Relaxed surfaces of Ti2B3Ni (Pmmm)

Miller indices refer to the conventional cell with roughly a = 3.2 Å, b = 3.0 Å, c = 23.5 Å. A slab's termination, or an adsorbate's site, needn't be the most stable one. Unless it was free, the lattice is the bulk crystal's, which may come from another functional.

A (001) slab (12 B, 4 Ni and 8 Ti atoms), relaxed in r2SCAN with the first 14 atoms held:
24
Lattice="3.0165 0 0 0 3.1935 0 0 0 36.9599" pbc="T T F"
B 0 1.597 12.159
B 1.508 1.597 13.036
Ti 0 0 13.91
B 1.508 1.597 14.785
B 0 1.597 15.662
Ti 1.508 0 16.541
B 0 1.597 17.415
B 1.508 1.597 18.305
Ti 0 0 19.151
Ni 1.508 1.597 20.471
Ni 0 0 21.752
Ti 1.508 1.597 23.059
B 0 0 23.912
B 1.508 0 24.803
Ni 1.508 1.597 7.409
Ti 0 0 8.681
B 1.508 1.597 9.525
B 0 1.597 10.402
Ti 1.508 0 11.277
Ti 0 1.597 25.682
B 1.508 0 26.564
B 0 0 27.439
Ti 1.508 1.597 28.294
Ni 0 0 29.556

A (109) slab (72 B, 24 Ni and 48 Ti atoms), relaxed in r2SCAN:
144
Lattice="3.0165 0 0 0 37.1515 0 0 0 25.5473" pbc="T T F"
B 0 26.322 7.434
B 1.508 30.481 7.401
B 0 34.652 7.409
B 1.508 1.646 7.452
B 1.508 11.91 7.471
B 0 16.064 7.458
Ti 1.508 17.736 7.732
Ti 1.508 28.022 7.711
Ti 0 32.163 7.679
Ti 1.508 36.319 7.701
Ti 0 3.307 7.751
Ni 1.508 5.541 7.839
Ti 0 13.607 7.754
Ni 0 19.956 7.801
Ni 1.508 21.893 7.821
Ti 0 23.946 7.844
B 0 1.01 7.926
Ni 0 7.478 7.867
Ti 1.508 9.53 7.884
B 0 11.296 7.884
B 1.508 15.441 7.944
B 1.508 25.715 7.855
B 0 29.861 7.883
B 1.508 34.006 7.88
B 0 28.742 9.329
B 1.508 32.88 9.312
B 0 37.03 9.343
B 1.508 4.028 9.383
B 1.508 14.32 9.376
B 0 18.453 9.362
Ni 1.508 24.324 9.722
Ti 1.508 30.52 9.716
Ti 0 34.667 9.717
Ti 1.508 1.669 9.757
Ti 0 5.798 9.8
Ni 1.508 7.879 9.798
Ni 0 9.897 9.762
Ti 1.508 11.979 9.79
Ti 0 16.098 9.765
Ti 1.508 20.229 9.761
Ni 0 22.306 9.755
Ti 0 26.405 9.753
B 1.508 28.163 10.023
B 0 32.318 10.002
B 1.508 36.465 10.026
B 0 3.457 10.07
B 0 13.737 10.066
B 1.508 17.89 10.055
B 0 2.355 11.437
B 1.508 16.791 11.431
B 0 20.941 11.417
B 0 31.218 11.382
B 1.508 35.36 11.395
B 1.508 6.513 11.46
Ti 0 28.878 11.711
Ti 1.508 33.001 11.713
Ti 0 37.143 11.745
Ti 1.508 4.148 11.777
Ti 0 8.276 11.824
Ni 1.508 10.347 11.8
Ni 0 12.388 11.793
Ti 1.508 14.447 11.758
Ti 0 18.579 11.75
Ti 1.508 22.705 11.779
Ni 0 24.772 11.758
Ni 1.508 26.813 11.754
B 1.508 1.789 12.099
B 0 5.941 12.137
B 0 16.214 12.105
B 1.508 20.37 12.099
B 1.508 30.642 12.059
B 0 34.795 12.06
B 1.508 0.682 13.448
B 1.508 19.253 13.449
B 0 23.408 13.442
B 0 33.681 13.41
B 0 4.827 13.488
B 1.508 8.98 13.489
Ni 1.508 29.275 13.747
Ti 0 31.346 13.723
Ti 0 2.479 13.802
Ti 1.508 6.621 13.834
Ti 0 10.744 13.836
Ni 1.508 12.809 13.793
Ni 0 14.85 13.79
Ti 1.508 16.917 13.768
Ti 0 21.043 13.797
Ti 1.508 25.175 13.789
Ni 0 27.234 13.754
Ti 1.508 35.474 13.771
B 0 0.116 14.11
B 0 18.681 14.131
B 1.508 22.831 14.117
B 1.508 33.109 14.088
B 1.508 4.262 14.152
B 0 8.404 14.165
B 1.508 3.157 15.521
B 0 7.304 15.545
B 1.508 11.459 15.524
B 1.508 21.732 15.493
B 0 25.885 15.481
B 0 36.165 15.478
Ni 1.508 31.743 15.749
Ti 0 33.824 15.747
Ti 1.508 0.801 15.79
Ti 0 4.955 15.831
Ti 1.508 9.102 15.831
Ti 0 13.217 15.794
Ni 1.508 15.298 15.826
Ni 0 17.316 15.793
Ti 1.508 19.393 15.787
Ti 0 23.524 15.782
Ti 1.508 27.643 15.758
Ni 0 29.725 15.785
B 0 2.592 16.204
B 1.508 6.743 16.236
B 0 10.88 16.218
B 0 21.169 16.185
B 1.508 25.302 16.171
B 1.508 35.594 16.164
B 0 1.461 17.621
B 1.508 24.181 17.603
B 1.508 5.616 17.668
B 0 9.761 17.664
B 1.508 13.907 17.693
Ti 0 15.676 17.703
Ni 1.508 17.73 17.726
Ni 0 19.666 17.747
B 0 28.326 17.664
Ti 1.508 30.092 17.663
Ni 0 32.144 17.68
Ni 1.508 34.081 17.709
Ti 1.508 3.303 17.846
Ti 1.508 11.6 17.836
Ti 1.508 21.886 17.816
Ti 0 26.015 17.794
Ti 0 36.315 17.796
Ti 0 7.459 17.868
B 1.508 0.824 18.095
B 0 4.97 18.139
B 1.508 9.141 18.146
B 0 13.3 18.113
B 0 23.558 18.089
B 1.508 27.712 18.076

A (112) slab (60 B, 20 Ni and 40 Ti atoms), relaxed in r2SCAN with the first 42 atoms held:
120
Lattice="4.3929 0 0 -0.2501 23.9461 0 0 0 25.3151" pbc="T T F"
Ti 3.232 11.772 10.744
Ni 2.196 6.449 10.867
B 1.036 12.635 10.905
Ti 2.071 18.393 10.862
B -0.125 19.224 11.017
B 1.161 1.521 11.065
Ni 0 7.709 11.102
Ti 3.357 2.386 11.226
Ti 2.196 8.994 11.342
B 1.161 3.245 11.386
B 0 9.832 11.498
B -0.125 22.685 11.662
Ti 2.071 23.544 11.822
B 0.125 0.458 11.982
B 0 13.311 12.146
Ti 2.196 14.149 12.302
B 3.232 19.898 12.258
Ti 1.036 20.757 12.418
Ni 0 15.434 12.541
B 0.125 3.919 12.627
B 3.232 21.622 12.579
B 3.357 10.508 12.739
Ti 2.322 4.75 12.782
Ni 2.196 16.694 12.776
Ti 1.161 11.371 12.9
Ni 0.125 6.048 13.023
Ti 0 17.991 13.018
B 3.357 12.233 13.06
B 3.482 1.119 13.22
B 2.196 18.822 13.173
Ni 2.322 7.307 13.258
Ti 1.286 1.984 13.381
B 3.482 2.843 13.542
Ti 0.125 8.593 13.497
B 2.322 9.431 13.654
B 2.196 22.283 13.817
Ti 0 23.143 13.978
B 2.447 0.056 14.138
B 2.322 12.909 14.302
B 1.161 19.497 14.414
Ti 0.125 13.747 14.458
Ti 3.357 20.356 14.574
B 4.108 23.51 7.442
Ti 2.061 0.389 7.562
B 4.338 1.19 7.738
B -0.147 14.16 7.953
Ti 1.954 14.963 8.044
B 3.031 20.685 8.029
Ti 0.754 21.582 8.125
B 2.987 22.399 8.148
B 4.328 4.792 8.438
Ni 4.147 16.164 8.377
Ti 2.065 5.572 8.52
B 3.157 11.31 8.494
Ti 0.887 12.199 8.605
B 3.127 13.016 8.655
Ni 1.937 17.46 8.661
Ti 4.126 18.797 8.69
B 3.222 1.948 8.797
B 1.965 19.623 8.787
Ni 4.262 6.794 8.864
Ti 1.012 2.799 9.045
Ni 2.058 8.09 9.12
B 3.226 3.676 9.154
Ti 4.253 9.412 9.168
B 2.089 10.242 9.265
B 1.946 23.085 9.483
Ti 4.133 23.933 9.711
B 2.2 0.867 9.808
B 2.064 13.692 9.964
B 0.905 20.299 10.07
Ti -0.135 14.536 10.19
Ti 3.106 21.171 10.285
Ni 2.07 15.797 10.405
B 0.906 22.022 10.404
B 2.197 4.316 10.457
B 1.031 10.908 10.553
Ni -0.13 17.116 10.616
Ti -0.003 5.154 10.676
Ni 2.326 15.014 14.704
B 2.452 3.513 14.797
B 1.16 21.22 14.765
Ti 0.254 4.348 14.934
B 1.289 10.113 14.908
Ni 0.132 16.331 14.913
Ti 3.483 10.957 15.023
Ti 2.333 17.59 15.126
Ni 2.457 5.627 15.186
B 1.291 11.834 15.243
B 1.405 0.707 15.389
Ni 0.256 6.945 15.394
B 0.132 18.436 15.351
Ti 3.612 1.59 15.483
Ti 2.458 8.206 15.608
B 1.41 2.442 15.712
B 0.259 9.05 15.834
B 0.136 21.856 16.079
Ti 2.342 22.735 16.177
B 0.133 23.589 16.398
B 0.231 12.501 16.526
Ti 2.46 13.33 16.629
Ni 0.26 14.664 16.662
B 3.468 19.102 16.661
Ti 1.32 19.925 16.712
B 3.433 20.797 16.831
Ni 2.446 15.955 16.939
B 0.367 3.119 17.01
Ti 2.587 3.947 17.104
Ni 0.386 5.284 17.137
B 3.587 9.727 17.138
Ti 1.434 10.543 17.192
B 3.557 11.43 17.29
Ti 0.245 17.161 17.275
Ni 2.566 6.58 17.424
B 2.348 17.956 17.359
B 3.664 0.398 17.464
Ti 1.544 1.2 17.631
B 3.665 2.03 17.754
Ti 0.367 7.78 17.755
B 2.468 8.583 17.845

A (111) slab (60 B, 20 Ni and 40 Ti atoms), relaxed in r2SCAN:
120
Lattice="4.3929 0 0 2.0714 23.643 0 0 0 25.2922" pbc="T T F"
B 0.999 2.102 7.441
Ti 3.096 2.927 7.491
B 4.255 13.954 7.48
Ti 1.964 14.757 7.486
B 0.979 3.753 7.607
Ni 4.165 15.994 7.733
Ti 4.147 18.585 7.831
Ni 1.964 17.303 7.858
B 2.018 19.355 7.972
B 4.27 1.057 8.246
Ti 2.033 0.234 8.277
B 3.159 11.17 8.278
Ti 5.281 12.063 8.298
B 3.129 12.879 8.278
B 6.387 22.988 8.258
B 4.273 4.59 8.622
Ti 2.048 5.419 8.773
B 5.301 20.243 8.95
Ni 4.241 6.698 9.069
Ti 4.248 9.334 9.115
B 2.088 10.174 9.132
Ti 3.072 21.123 9.074
B 5.289 22 9.068
Ni 2.048 8.019 9.179
B 3.228 1.835 9.511
B 2.064 13.67 9.52
Ti 1.021 2.703 9.668
B 3.229 3.585 9.68
Ti 4.256 14.528 9.677
Ni 2.065 15.808 9.76
Ni 4.252 17.129 9.884
Ti 2.062 18.406 10.036
B 4.264 19.284 10.034
B 1.03 10.954 10.347
B 4.261 22.767 10.33
Ti 4.379 0.011 10.474
B 2.184 0.862 10.52
Ti 3.229 11.846 10.493
B 5.425 12.695 10.536
B 2.185 4.364 10.857
Ti 4.385 5.201 10.949
Ni 2.179 6.497 11.07
Ni 4.382 7.838 11.194
B 3.226 20.067 11.206
Ti 2.191 9.124 11.299
Ti 5.417 20.932 11.278
B 4.385 9.975 11.367
B 3.219 21.804 11.352
B 1.163 1.634 11.729
B 4.398 13.477 11.738
Ti 3.35 2.509 11.822
Ti 2.199 14.319 11.817
B 1.161 3.376 11.886
Ni 4.399 15.634 11.947
Ni 2.201 16.913 12.055
Ti 4.392 18.239 12.172
B 2.199 19.079 12.247
B 3.354 10.75 12.556
Ti 1.161 11.618 12.646
B 2.2 22.57 12.565
Ti 4.393 23.44 12.646
B 0.122 0.666 12.727
B 3.361 12.487 12.736
B 4.515 4.157 13.046
Ti 2.323 4.998 13.12
Ni 4.514 6.323 13.237
Ni 2.315 7.603 13.345
B 5.553 19.861 13.407
Ti 4.516 8.917 13.476
Ti 3.364 20.728 13.47
B 2.316 9.759 13.554
B 5.551 21.602 13.563
B 3.495 1.432 13.94
B 2.329 13.261 13.925
Ti 1.297 2.304 14.015
Ti 4.523 14.112 13.993
B 3.488 3.169 14.087
Ni 2.333 15.398 14.099
Ni 4.536 16.739 14.222
Ti 2.329 18.035 14.343
B 4.53 18.872 14.435
B 1.289 10.541 14.756
Ti 3.485 11.39 14.799
B 4.53 22.375 14.772
Ti 2.335 23.225 14.818
B 1.292 12.282 14.945
B 2.454 0.469 14.963
B 2.45 3.952 15.258
Ti 4.653 4.83 15.256
Ni 2.463 6.107 15.408
Ni 4.65 7.428 15.532
Ti 2.459 8.708 15.615
B 3.486 19.651 15.612
Ti 5.693 20.533 15.624
B 4.65 9.566 15.772
B 3.487 21.401 15.781
Ni 4.666 15.217 16.113
B 1.426 1.237 16.224
Ti 3.642 2.113 16.218
B 4.626 13.062 16.16
Ti 2.467 13.902 16.178
Ni 2.473 16.538 16.223
B 1.413 2.994 16.342
Ti 4.666 17.817 16.519
B 2.441 18.647 16.67
B 0.327 0.248 17.034
B 3.585 10.357 17.014
Ti 1.434 11.173 16.995
B 3.555 12.066 17.015
B 2.444 22.179 17.047
Ti 4.681 23.002 17.015
B 4.696 3.881 17.32
Ni 4.75 5.933 17.434
Ti 2.567 4.652 17.461
Ni 2.55 7.242 17.559
B 5.735 19.484 17.685
Ti 4.75 8.48 17.806
B 2.46 9.282 17.812
Ti 3.618 20.309 17.802
B 5.716 21.134 17.851
